Relaxed surfaces of Ti10Si3B17 (Imma)

Miller indices refer to the conventional cell with roughly a = 3.2 Å, b = 3.0 Å, c = 114.5 Å. A slab's termination, or an adsorbate's site, needn't be the most stable one. Unless it was free, the lattice is the bulk crystal's, which may come from another functional.

A (001) slab with Si2 beyond the crystal's formula (68 B, 14 Si and 40 Ti atoms), relaxed in r2SCAN:
122
Lattice="3.042 0 0 0 6.5254 0 0 0 72.6069" pbc="T T F"
Si 0.76 0 7.253
Si 0.76 1.772 8.753
Si 0.76 4.753 8.753
Ti 2.281 0 9.99
Ti 2.281 3.263 10.105
Si 0.76 1.606 11.451
Si 0.76 4.92 11.451
Si 2.281 0 12.739
Si 2.281 3.263 12.754
Ti 0.76 1.627 14.157
Ti 0.76 4.898 14.157
B 2.281 3.263 14.946
B 2.281 0 14.951
B 0.76 0 15.823
B 0.76 3.263 15.82
Ti 2.281 1.631 16.701
Ti 2.281 4.895 16.701
B 0.76 0 17.58
B 0.76 3.263 17.578
B 2.281 0 18.447
B 2.281 3.263 18.445
Ti 0.76 1.632 19.315
Ti 0.76 4.894 19.315
B 2.281 0 20.19
B 2.281 3.263 20.189
B 0.76 0 21.057
B 0.76 3.263 21.057
Ti 2.281 1.632 21.932
Ti 2.281 4.894 21.932
B 0.76 0 22.802
B 0.76 3.263 22.802
B 2.281 0 23.672
B 2.281 3.263 23.672
Ti 0.76 1.632 24.543
Ti 0.76 4.894 24.543
B 2.281 0 25.416
B 2.281 3.263 25.416
B 0.76 0 26.285
B 0.76 3.263 26.285
Ti 2.281 1.631 27.158
Ti 2.281 4.894 27.158
B 0.76 0 28.029
B 0.76 3.263 28.029
B 2.281 0 28.898
B 2.281 3.263 28.898
Ti 0.76 1.631 29.77
Ti 0.76 4.894 29.77
B 2.281 0 30.642
B 2.281 3.263 30.642
B 0.76 0 31.512
B 0.76 3.263 31.512
Ti 2.281 1.631 32.383
Ti 2.281 4.894 32.383
B 0.76 0 33.255
B 0.76 3.263 33.255
B 2.281 0 34.125
B 2.281 3.263 34.125
Ti 0.76 1.631 34.997
Ti 0.76 4.894 34.997
B 2.281 0 35.869
B 2.281 3.263 35.869
B 0.76 0 36.738
B 0.76 3.263 36.738
Ti 2.281 1.631 37.61
Ti 2.281 4.894 37.61
B 0.76 0 38.482
B 0.76 3.263 38.482
B 2.281 0 39.351
B 2.281 3.263 39.351
Ti 0.76 1.631 40.223
Ti 0.76 4.894 40.223
B 2.281 0 41.095
B 2.281 3.263 41.095
B 0.76 0 41.965
B 0.76 3.263 41.965
Ti 2.281 1.631 42.836
Ti 2.281 4.894 42.836
B 0.76 0 43.709
B 0.76 3.263 43.709
B 2.281 0 44.578
B 2.281 3.263 44.578
Ti 0.76 1.631 45.449
Ti 0.76 4.894 45.449
B 2.281 0 46.322
B 2.281 3.263 46.322
B 0.76 0 47.191
B 0.76 3.263 47.191
Ti 2.281 1.632 48.064
Ti 2.281 4.894 48.064
B 0.76 0 48.935
B 0.76 3.263 48.935
B 2.281 0 49.805
B 2.281 3.263 49.805
Ti 0.76 1.632 50.675
Ti 0.76 4.894 50.675
B 2.281 0 51.549
B 2.281 3.263 51.55
B 0.76 0 52.417
B 0.76 3.263 52.418
Ti 2.281 1.632 53.292
Ti 2.281 4.894 53.292
B 0.76 0 54.16
B 0.76 3.263 54.162
B 2.281 0 55.026
B 2.281 3.263 55.029
Ti 0.76 1.631 55.906
Ti 0.76 4.895 55.906
B 2.281 0 56.784
B 2.281 3.263 56.786
B 0.76 0 57.656
B 0.76 3.263 57.661
Ti 2.281 1.627 58.45
Ti 2.281 4.898 58.45
Si 0.76 0 59.868
Si 0.76 3.263 59.852
Si 2.281 1.606 61.156
Si 2.281 4.92 61.156
Ti 0.76 3.263 62.502
Ti 0.76 0 62.616
Si 2.281 1.772 63.854
Si 2.281 4.753 63.854
Si 2.281 0 65.354

A (001) slab with B17Si3Ti8 beyond the crystal's formula (136 B, 24 Si and 78 Ti atoms), relaxed in r2SCAN:
238
Lattice="3.042 0 0 0 6.5254 0 0 0 125.6526" pbc="T T F"
Si 2.281 3.707 7.696
Si 2.281 6.082 7.697
Ti 0.76 1.632 8.381
Si 2.281 0.098 9.995
Si 2.281 3.166 9.994
Si 0.76 1.632 11.143
Si 0.76 4.895 11.164
Ti 2.281 0.008 12.552
Ti 2.281 3.255 12.552
B 0.76 1.631 13.342
B 0.76 4.894 13.317
B 2.281 1.632 14.215
B 2.281 4.894 14.207
Ti 0.76 0.004 15.087
Ti 0.76 3.259 15.087
B 2.281 1.632 15.969
B 2.281 4.894 15.959
B 0.76 1.632 16.835
B 0.76 4.894 16.83
Ti 2.281 3.264 17.7
Ti 2.281 6.524 17.7
B 0.76 1.632 18.577
B 0.76 4.894 18.573
B 2.281 1.632 19.444
B 2.281 4.894 19.443
Ti 0.76 3.264 20.318
Ti 0.76 6.525 20.318
B 2.281 1.632 21.188
B 2.281 4.894 21.188
B 0.76 1.632 22.058
B 0.76 4.894 22.057
Ti 2.281 0 22.929
Ti 2.281 3.263 22.929
B 0.76 1.632 23.801
B 0.76 4.894 23.801
B 2.281 1.632 24.671
B 2.281 4.894 24.671
Ti 0.76 0 25.543
Ti 0.76 3.263 25.543
B 2.281 1.632 26.414
B 2.281 4.894 26.414
B 0.76 1.632 27.284
B 0.76 4.894 27.284
Ti 2.281 0 28.156
Ti 2.281 3.263 28.156
B 0.76 1.632 29.027
B 0.76 4.894 29.027
B 2.281 1.632 29.897
B 2.281 4.894 29.897
Ti 0.76 0 30.769
Ti 0.76 3.263 30.769
B 2.281 1.632 31.641
B 2.281 4.894 31.641
B 0.76 1.632 32.51
B 0.76 4.894 32.51
Ti 2.281 0 33.382
Ti 2.281 3.263 33.382
B 0.76 1.632 34.254
B 0.76 4.894 34.254
B 2.281 1.632 35.123
B 2.281 4.894 35.123
Ti 0.76 0 35.995
Ti 0.76 3.263 35.995
B 2.281 1.632 36.867
B 2.281 4.894 36.867
B 0.76 1.632 37.736
B 0.76 4.894 37.736
Ti 2.281 0 38.608
Ti 2.281 3.263 38.608
B 0.76 1.632 39.48
B 0.76 4.894 39.48
B 2.281 1.632 40.349
B 2.281 4.894 40.349
Ti 0.76 0 41.221
Ti 0.76 3.263 41.221
B 2.281 1.632 42.093
B 2.281 4.894 42.093
B 0.76 1.632 42.963
B 0.76 4.894 42.963
Ti 2.281 0 43.834
Ti 2.281 3.263 43.834
B 0.76 1.632 44.706
B 0.76 4.894 44.706
B 2.281 1.632 45.576
B 2.281 4.894 45.576
Ti 0.76 0 46.448
Ti 0.76 3.263 46.448
B 2.281 1.632 47.319
B 2.281 4.894 47.319
B 0.76 1.631 48.188
B 0.76 4.894 48.188
Ti 2.281 0 49.06
Ti 2.281 3.263 49.06
B 0.76 1.631 49.933
B 0.76 4.894 49.933
B 2.281 1.631 50.801
B 2.281 4.894 50.801
Ti 0.76 0 51.674
Ti 0.76 3.263 51.674
B 2.281 1.631 52.545
B 2.281 4.894 52.545
B 0.76 1.631 53.412
B 0.76 4.894 53.412
Ti 2.281 0 54.29
Ti 2.281 3.263 54.29
B 0.76 1.631 55.168
B 0.76 4.894 55.168
B 2.281 1.631 56.039
B 2.281 4.894 56.039
Ti 0.76 0 56.839
Ti 0.76 3.263 56.839
Si 2.281 1.631 58.233
Si 2.281 4.894 58.233
Si 0.76 0 59.495
Si 0.76 3.263 59.495
Ti 2.281 1.631 60.954
Ti 2.281 4.894 60.954
Si 0.76 0 62.016
Si 0.76 3.263 62.015
Si 0.76 1.631 63.637
Si 0.76 4.894 63.637
Ti 2.281 0 64.699
Ti 2.281 3.263 64.699
Si 0.76 1.631 66.158
Si 0.76 4.894 66.158
Si 2.281 0 67.42
Si 2.281 3.263 67.42
Ti 0.76 1.631 68.814
Ti 0.76 4.894 68.814
B 2.281 0 69.614
B 2.281 3.263 69.614
B 0.76 0 70.485
B 0.76 3.263 70.485
Ti 2.281 1.631 71.363
Ti 2.281 4.894 71.363
B 0.76 0 72.241
B 0.76 3.263 72.241
B 2.281 0 73.107
B 2.281 3.263 73.107
Ti 0.76 1.631 73.979
Ti 0.76 4.894 73.979
B 2.281 0 74.851
B 2.281 3.263 74.851
B 0.76 0 75.719
B 0.76 3.263 75.719
Ti 2.281 1.631 76.593
Ti 2.281 4.894 76.593
B 0.76 0 77.464
B 0.76 3.263 77.464
B 2.281 0 78.333
B 2.281 3.263 78.333
Ti 0.76 1.631 79.205
Ti 0.76 4.894 79.205
B 2.281 0 80.077
B 2.281 3.263 80.077
B 0.76 0 80.946
B 0.76 3.263 80.946
Ti 2.281 1.631 81.819
Ti 2.281 4.894 81.819
B 0.76 0 82.69
B 0.76 3.263 82.69
B 2.281 0 83.56
B 2.281 3.263 83.56
Ti 0.76 1.631 84.432
Ti 0.76 4.894 84.432
B 2.281 0 85.303
B 2.281 3.263 85.303
B 0.76 0 86.173
B 0.76 3.263 86.173
Ti 2.281 1.631 87.045
Ti 2.281 4.894 87.045
B 0.76 0 87.916
B 0.76 3.262 87.916
B 2.281 0 88.786
B 2.281 3.262 88.786
Ti 0.76 1.631 89.658
Ti 0.76 4.894 89.658
B 2.281 0 90.529
B 2.281 3.262 90.53
B 0.76 0 91.399
B 0.76 3.262 91.399
Ti 2.281 1.631 92.271
Ti 2.281 4.894 92.271
B 0.76 0 93.142
B 0.76 3.262 93.142
B 2.281 0 94.012
B 2.281 3.262 94.012
Ti 0.76 1.631 94.884
Ti 0.76 4.894 94.884
B 2.281 0 95.756
B 2.281 3.262 95.756
B 0.76 0 96.625
B 0.76 3.262 96.625
Ti 2.281 1.631 97.497
Ti 2.281 4.894 97.497
B 0.76 0 98.369
B 0.76 3.262 98.369
B 2.281 0 99.238
B 2.281 3.262 99.238
Ti 0.76 1.631 100.109
Ti 0.76 4.894 100.109
B 2.281 0 100.982
B 2.281 3.262 100.982
B 0.76 0 101.852
B 0.76 3.262 101.851
Ti 2.281 1.631 102.723
Ti 2.281 4.894 102.723
B 0.76 0 103.595
B 0.76 3.262 103.595
B 2.281 0 104.465
B 2.281 3.262 104.464
Ti 0.76 1.63 105.335
Ti 0.76 4.895 105.335
B 2.281 0 106.21
B 2.281 3.262 106.208
B 0.76 0 107.079
B 0.76 3.262 107.076
Ti 2.281 1.63 107.953
Ti 2.281 4.895 107.953
B 0.76 0 108.823
B 0.76 3.262 108.817
B 2.281 0 109.694
B 2.281 3.263 109.683
Ti 0.76 1.635 110.566
Ti 0.76 4.89 110.566
B 2.281 0 111.446
B 2.281 3.263 111.437
B 0.76 0 112.335
B 0.76 3.263 112.31
Ti 2.281 1.639 113.101
Ti 2.281 4.886 113.101
Si 0.76 0 114.489
Si 0.76 3.262 114.509
Si 2.281 1.728 115.658
Si 2.281 4.796 115.658
Ti 0.76 3.262 117.272
Si 2.281 1.187 117.956
Si 2.281 5.338 117.956

A (001) slab (68 B, 12 Si and 40 Ti atoms), relaxed in r2SCAN:
120
Lattice="4.4608 0 0 0.312 4.4499 0 0 0 72.6069" pbc="T T F"
Si 1.711 0.55 8.912
Si 4.092 2.781 8.912
Ti 3.941 0.555 10.045
Ti 1.862 2.776 10.045
Si 1.709 0.552 11.445
Si 4.094 2.779 11.445
Si 3.939 0.553 12.739
Si 1.864 2.778 12.739
Ti 1.708 0.553 14.15
Ti 4.095 2.778 14.15
B 3.939 0.553 14.947
B 1.865 2.778 14.947
B 2.902 1.666 15.816
B 0.827 3.891 15.816
Ti 0.671 1.666 16.696
Ti 3.058 3.891 16.696
B 2.902 1.666 17.576
B 0.828 3.891 17.576
B 3.939 0.554 18.441
B 1.865 2.778 18.441
Ti 1.709 0.554 19.312
Ti 4.095 2.778 19.312
B 3.939 0.554 20.186
B 1.865 2.779 20.186
B 2.902 1.666 21.054
B 0.828 3.891 21.054
Ti 0.672 1.666 21.929
Ti 3.058 3.891 21.929
B 2.903 1.666 22.8
B 0.828 3.891 22.8
B 3.94 0.554 23.669
B 1.865 2.779 23.669
Ti 1.709 0.554 24.541
Ti 4.096 2.779 24.541
B 3.94 0.554 25.413
B 1.866 2.779 25.413
B 2.903 1.667 26.283
B 0.829 3.892 26.283
Ti 0.673 1.667 27.156
Ti 3.059 3.892 27.156
B 2.903 1.667 28.027
B 0.829 3.892 28.027
B 3.941 0.555 28.897
B 1.866 2.78 28.897
Ti 1.71 0.555 29.769
Ti 4.097 2.78 29.769
B 3.941 0.555 30.641
B 1.867 2.78 30.641
B 2.904 1.668 31.511
B 0.83 3.893 31.511
Ti 0.674 1.668 32.383
Ti 3.06 3.893 32.383
B 2.904 1.668 33.255
B 0.83 3.893 33.255
B 3.942 0.556 34.124
B 1.867 2.781 34.124
Ti 1.712 0.556 34.997
Ti 4.098 2.781 34.997
B 3.942 0.556 35.869
B 1.868 2.781 35.869
B 2.905 1.669 36.738
B 0.831 3.894 36.738
Ti 0.675 1.669 37.61
Ti 3.061 3.894 37.61
B 2.905 1.669 38.482
B 0.831 3.894 38.482
B 3.943 0.557 39.352
B 1.868 2.782 39.352
Ti 1.713 0.557 40.224
Ti 4.099 2.782 40.224
B 3.943 0.557 41.096
B 1.869 2.782 41.096
B 2.906 1.67 41.966
B 0.832 3.895 41.966
Ti 0.676 1.67 42.838
Ti 3.062 3.895 42.838
B 2.906 1.67 43.71
B 0.832 3.895 43.71
B 3.944 0.558 44.58
B 1.869 2.783 44.58
Ti 1.714 0.558 45.451
Ti 4.1 2.783 45.451
B 3.944 0.558 46.324
B 1.87 2.783 46.324
B 2.907 1.671 47.193
B 0.833 3.896 47.193
Ti 0.677 1.671 48.066
Ti 3.063 3.896 48.066
B 2.907 1.671 48.938
B 0.833 3.896 48.938
B 3.945 0.559 49.807
B 1.87 2.783 49.807
Ti 1.714 0.559 50.677
Ti 4.101 2.784 50.678
B 3.945 0.559 51.553
B 1.87 2.784 51.553
B 2.908 1.671 52.42
B 0.833 3.896 52.42
Ti 0.678 1.671 53.295
Ti 3.064 3.896 53.295
B 2.908 1.671 54.165
B 0.834 3.896 54.165
B 3.945 0.559 55.031
B 1.871 2.784 55.031
Ti 1.715 0.559 55.91
Ti 4.101 2.784 55.911
B 3.945 0.559 56.791
B 1.871 2.784 56.791
B 2.908 1.671 57.66
B 0.834 3.897 57.66
Ti 0.678 1.672 58.457
Ti 3.064 3.897 58.457
Si 2.908 1.672 59.868
Si 0.834 3.897 59.868
Si 0.679 1.671 61.162
Si 3.064 3.898 61.162
Ti 2.91 1.674 62.562
Ti 0.832 3.895 62.562
Si 0.681 1.669 63.695
Si 3.062 3.9 63.695

A (001) slab with Si4Ti2 beyond the crystal's formula (68 B, 16 Si and 42 Ti atoms), relaxed in r2SCAN:
126
Lattice="3.042 0 0 0 6.5254 0 0 0 74.7277" pbc="T T F"
Si 2.281 2.68 7.113
Ti 0.76 0.706 8.11
Si 2.281 4.948 8.143
Si 2.281 2.816 9.496
Si 2.281 0.097 10.026
Ti 0.76 4.779 10.913
Ti 0.76 1.665 11.216
Si 2.281 3.282 12.549
Si 2.281 6.456 12.505
Si 0.76 1.601 13.819
Si 0.76 4.874 13.81
Ti 2.281 3.246 15.214
Ti 2.281 6.493 15.214
B 0.76 1.609 16.004
B 0.76 4.867 16.009
B 2.281 1.607 16.877
B 2.281 4.87 16.885
Ti 0.76 3.24 17.762
Ti 0.76 6.499 17.76
B 2.281 1.607 18.636
B 2.281 4.869 18.639
B 0.76 1.606 19.504
B 0.76 4.869 19.506
Ti 2.281 3.238 20.374
Ti 2.281 6.501 20.374
B 0.76 1.607 21.248
B 0.76 4.87 21.249
B 2.281 1.606 22.117
B 2.281 4.869 22.117
Ti 0.76 3.238 22.991
Ti 0.76 6.501 22.991
B 2.281 1.607 23.862
B 2.281 4.869 23.862
B 0.76 1.607 24.731
B 0.76 4.869 24.731
Ti 2.281 3.238 25.603
Ti 2.281 6.501 25.603
B 0.76 1.607 26.475
B 0.76 4.869 26.475
B 2.281 1.607 27.345
B 2.281 4.869 27.345
Ti 0.76 3.238 28.218
Ti 0.76 6.501 28.218
B 2.281 1.607 29.089
B 2.281 4.87 29.089
B 0.76 1.607 29.958
B 0.76 4.87 29.958
Ti 2.281 3.238 30.831
Ti 2.281 6.501 30.831
B 0.76 1.607 31.702
B 0.76 4.87 31.702
B 2.281 1.607 32.572
B 2.281 4.87 32.572
Ti 0.76 3.238 33.444
Ti 0.76 6.501 33.444
B 2.281 1.607 34.316
B 2.281 4.87 34.316
B 0.76 1.607 35.185
B 0.76 4.87 35.185
Ti 2.281 3.238 36.057
Ti 2.281 6.501 36.057
B 0.76 1.607 36.929
B 0.76 4.87 36.929
B 2.281 1.607 37.799
B 2.281 4.87 37.799
Ti 0.76 3.238 38.67
Ti 0.76 6.501 38.67
B 2.281 1.607 39.542
B 2.281 4.87 39.542
B 0.76 1.607 40.412
B 0.76 4.87 40.412
Ti 2.281 3.238 41.284
Ti 2.281 6.501 41.284
B 0.76 1.607 42.156
B 0.76 4.87 42.156
B 2.281 1.607 43.025
B 2.281 4.87 43.025
Ti 0.76 3.238 43.897
Ti 0.76 6.501 43.897
B 2.281 1.607 44.769
B 2.281 4.869 44.769
B 0.76 1.607 45.639
B 0.76 4.87 45.639
Ti 2.281 3.238 46.51
Ti 2.281 6.501 46.51
B 0.76 1.607 47.383
B 0.76 4.869 47.383
B 2.281 1.607 48.252
B 2.281 4.869 48.252
Ti 0.76 3.238 49.125
Ti 0.76 6.501 49.125
B 2.281 1.607 49.996
B 2.281 4.869 49.996
B 0.76 1.607 50.866
B 0.76 4.869 50.866
Ti 2.281 3.238 51.736
Ti 2.281 6.501 51.737
B 0.76 1.607 52.611
B 0.76 4.869 52.611
B 2.281 1.607 53.479
B 2.281 4.869 53.479
Ti 0.76 3.238 54.354
Ti 0.76 6.501 54.353
B 2.281 1.606 55.222
B 2.281 4.869 55.224
B 0.76 1.606 56.088
B 0.76 4.87 56.092
Ti 2.281 3.236 56.968
Ti 2.281 6.502 56.966
B 0.76 1.607 57.843
B 0.76 4.869 57.851
B 2.281 1.605 58.718
B 2.281 4.872 58.724
Ti 0.76 3.23 59.514
Ti 0.76 6.509 59.513
Si 2.281 1.611 60.918
Si 2.281 4.863 60.909
Si 0.76 0.019 62.178
Si 0.76 3.194 62.223
Ti 2.281 4.928 63.512
Ti 2.281 1.517 63.815
Si 0.76 3.36 64.702
Si 0.76 6.079 65.232
Si 0.76 1.685 66.584
Ti 2.281 3.969 66.617
Si 0.76 5.943 67.615

A (001) slab with Si4 beyond the crystal's formula (68 B, 16 Si and 40 Ti atoms), relaxed in r2SCAN:
124
Lattice="4.4608 0 0 0.312 4.4499 0 0 0 72.6069" pbc="T T F"
Si 3.117 1.442 7.177
Si 0.608 4.132 7.177
Si 1.711 0.556 8.818
Si 4.099 2.782 8.818
Ti 3.941 0.557 9.958
Ti 1.868 2.781 10.069
Si 1.711 0.557 11.445
Si 4.098 2.782 11.445
Si 3.941 0.557 12.747
Si 1.868 2.781 12.735
Ti 1.711 0.557 14.15
Ti 4.098 2.782 14.15
B 3.942 0.557 14.944
B 1.867 2.782 14.94
B 2.904 1.67 15.817
B 0.831 3.894 15.816
Ti 0.675 1.67 16.697
Ti 3.06 3.893 16.697
B 2.904 1.669 17.574
B 0.83 3.894 17.574
B 3.942 0.557 18.441
B 1.867 2.782 18.441
Ti 1.711 0.557 19.311
Ti 4.098 2.782 19.311
B 3.942 0.557 20.185
B 1.867 2.782 20.185
B 2.905 1.669 21.053
B 0.83 3.894 21.053
Ti 0.674 1.669 21.928
Ti 3.06 3.894 21.928
B 2.905 1.669 22.799
B 0.83 3.894 22.799
B 3.942 0.557 23.669
B 1.867 2.782 23.668
Ti 1.711 0.557 24.54
Ti 4.098 2.781 24.54
B 3.942 0.557 25.413
B 1.868 2.781 25.413
B 2.905 1.669 26.283
B 0.83 3.894 26.283
Ti 0.674 1.669 27.156
Ti 3.061 3.894 27.156
B 2.905 1.669 28.027
B 0.83 3.894 28.027
B 3.942 0.556 28.897
B 1.868 2.781 28.897
Ti 1.712 0.556 29.769
Ti 4.098 2.781 29.769
B 3.942 0.556 30.641
B 1.868 2.781 30.641
B 2.905 1.669 31.511
B 0.83 3.894 31.511
Ti 0.675 1.669 32.382
Ti 3.061 3.894 32.382
B 2.905 1.669 33.255
B 0.83 3.894 33.255
B 3.942 0.556 34.124
B 1.868 2.781 34.124
Ti 1.712 0.556 34.997
Ti 4.098 2.781 34.997
B 3.942 0.556 35.868
B 1.868 2.781 35.868
B 2.905 1.669 36.738
B 0.831 3.894 36.738
Ti 0.675 1.669 37.61
Ti 3.061 3.894 37.61
B 2.905 1.669 38.482
B 0.831 3.894 38.482
B 3.942 0.556 39.352
B 1.868 2.781 39.352
Ti 1.712 0.556 40.224
Ti 4.098 2.781 40.224
B 3.942 0.556 41.096
B 1.868 2.781 41.096
B 2.905 1.669 41.966
B 0.831 3.893 41.966
Ti 0.675 1.669 42.838
Ti 3.061 3.893 42.838
B 2.905 1.668 43.71
B 0.831 3.893 43.71
B 3.942 0.556 44.58
B 1.868 2.781 44.58
Ti 1.712 0.556 45.451
Ti 4.098 2.781 45.451
B 3.942 0.556 46.324
B 1.868 2.781 46.324
B 2.905 1.668 47.194
B 0.831 3.893 47.194
Ti 0.675 1.668 48.067
Ti 3.061 3.893 48.067
B 2.905 1.668 48.938
B 0.831 3.893 48.938
B 3.943 0.556 49.808
B 1.868 2.781 49.808
Ti 1.712 0.556 50.679
Ti 4.098 2.781 50.679
B 3.942 0.556 51.553
B 1.868 2.781 51.553
B 2.905 1.668 52.422
B 0.831 3.893 52.422
Ti 0.675 1.668 53.295
Ti 3.061 3.893 53.295
B 2.905 1.668 54.166
B 0.831 3.893 54.166
B 3.943 0.556 55.033
B 1.868 2.781 55.033
Ti 1.713 0.556 55.91
Ti 4.098 2.78 55.91
B 3.942 0.556 56.79
B 1.869 2.78 56.79
B 2.906 1.668 57.667
B 0.831 3.893 57.663
Ti 0.675 1.668 58.457
Ti 3.062 3.893 58.457
Si 2.905 1.668 59.872
Si 0.831 3.893 59.86
Si 0.675 1.668 61.162
Si 3.062 3.893 61.162
Ti 2.905 1.669 62.538
Ti 0.831 3.893 62.649
Si 0.674 1.667 63.789
Si 3.062 3.894 63.789
Si 4.164 0.318 65.43
Si 1.656 3.008 65.43

A (001) slab with Si8Ti4 beyond the crystal's formula (68 B, 20 Si and 44 Ti atoms), relaxed in r2SCAN:
132
Lattice="3.2627 0 0 0 6.0839 0 0 0 77.648" pbc="T T F"
Si 0 2.663 7.254
Si 0 4.942 7.254
Ti 1.631 0.76 7.806
Ti 1.631 3.802 9.288
Si 0 1.921 9.646
Si 0 5.683 9.646
Si 1.631 2.217 11.433
Si 1.631 5.387 11.433
Ti 0 3.802 12.525
Ti 0 0.76 12.578
Si 1.631 2.292 13.985
Si 1.631 5.311 13.985
Si 0 0.762 15.267
Si 0 3.804 15.268
Ti 1.631 2.284 16.674
Ti 1.631 5.323 16.674
B 0 0.761 17.469
B 0 3.803 17.473
B 0 2.282 18.341
B 0 5.324 18.341
Ti 1.631 0.761 19.223
Ti 1.631 3.803 19.223
B 0 2.282 20.1
B 0 5.325 20.1
B 0 0.762 20.967
B 0 3.804 20.966
Ti 1.631 2.283 21.837
Ti 1.631 5.325 21.837
B 0 0.762 22.711
B 0 3.804 22.711
B 0 2.283 23.579
B 0 5.325 23.579
Ti 1.631 0.762 24.454
Ti 1.631 3.804 24.454
B 0 2.283 25.324
B 0 5.325 25.324
B 0 0.762 26.193
B 0 3.804 26.193
Ti 1.631 2.283 27.065
Ti 1.631 5.325 27.065
B 0 0.762 27.937
B 0 3.804 27.937
B 0 2.283 28.807
B 0 5.325 28.807
Ti 1.631 0.762 29.679
Ti 1.631 3.804 29.679
B 0 2.283 30.55
B 0 5.325 30.55
B 0 0.761 31.42
B 0 3.803 31.42
Ti 1.631 2.282 32.292
Ti 1.631 5.324 32.292
B 0 0.761 33.163
B 0 3.803 33.163
B 0 2.282 34.033
B 0 5.324 34.033
Ti 1.631 0.761 34.905
Ti 1.631 3.803 34.905
B 0 2.282 35.776
B 0 5.324 35.776
B 0 0.761 36.646
B 0 3.803 36.646
Ti 1.631 2.282 37.518
Ti 1.631 5.324 37.518
B 0 0.761 38.389
B 0 3.803 38.389
B 0 2.281 39.259
B 0 5.323 39.259
Ti 1.631 0.76 40.13
Ti 1.631 3.802 40.13
B 0 2.281 41.002
B 0 5.323 41.002
B 0 0.76 41.871
B 0 3.802 41.871
Ti 1.631 2.281 42.743
Ti 1.631 5.323 42.743
B 0 0.76 43.615
B 0 3.802 43.615
B 0 2.281 44.484
B 0 5.323 44.484
Ti 1.631 0.76 45.356
Ti 1.631 3.802 45.356
B 0 2.281 46.228
B 0 5.322 46.228
B 0 0.759 47.098
B 0 3.801 47.098
Ti 1.631 2.28 47.968
Ti 1.631 5.322 47.969
B 0 0.759 48.841
B 0 3.801 48.841
B 0 2.28 49.711
B 0 5.322 49.711
Ti 1.631 0.759 50.583
Ti 1.631 3.801 50.583
B 0 2.28 51.455
B 0 5.322 51.455
B 0 0.759 52.324
B 0 3.801 52.324
Ti 1.631 2.28 53.194
Ti 1.631 5.322 53.194
B 0 0.759 54.069
B 0 3.801 54.069
B 0 2.28 54.937
B 0 5.322 54.937
Ti 1.631 0.759 55.811
Ti 1.631 3.801 55.811
B 0 2.28 56.681
B 0 5.322 56.681
B 0 0.759 57.548
B 0 3.802 57.548
Ti 1.631 2.281 58.425
Ti 1.631 5.322 58.425
B 0 0.759 59.307
B 0 3.802 59.307
B 0 2.281 60.175
B 0 5.323 60.179
Ti 1.631 0.761 60.974
Ti 1.631 3.8 60.974
Si 0 2.28 62.38
Si 0 5.322 62.381
Si 1.631 0.773 63.663
Si 1.631 3.792 63.663
Ti 0 2.282 65.123
Ti 0 5.324 65.07
Si 1.631 0.697 66.214
Si 1.631 3.867 66.215
Si 0 0.401 68.002
Si 0 4.163 68.002
Ti 1.631 2.282 68.36
Ti 1.631 5.324 69.842
Si 0 1.142 70.394
Si 0 3.421 70.394
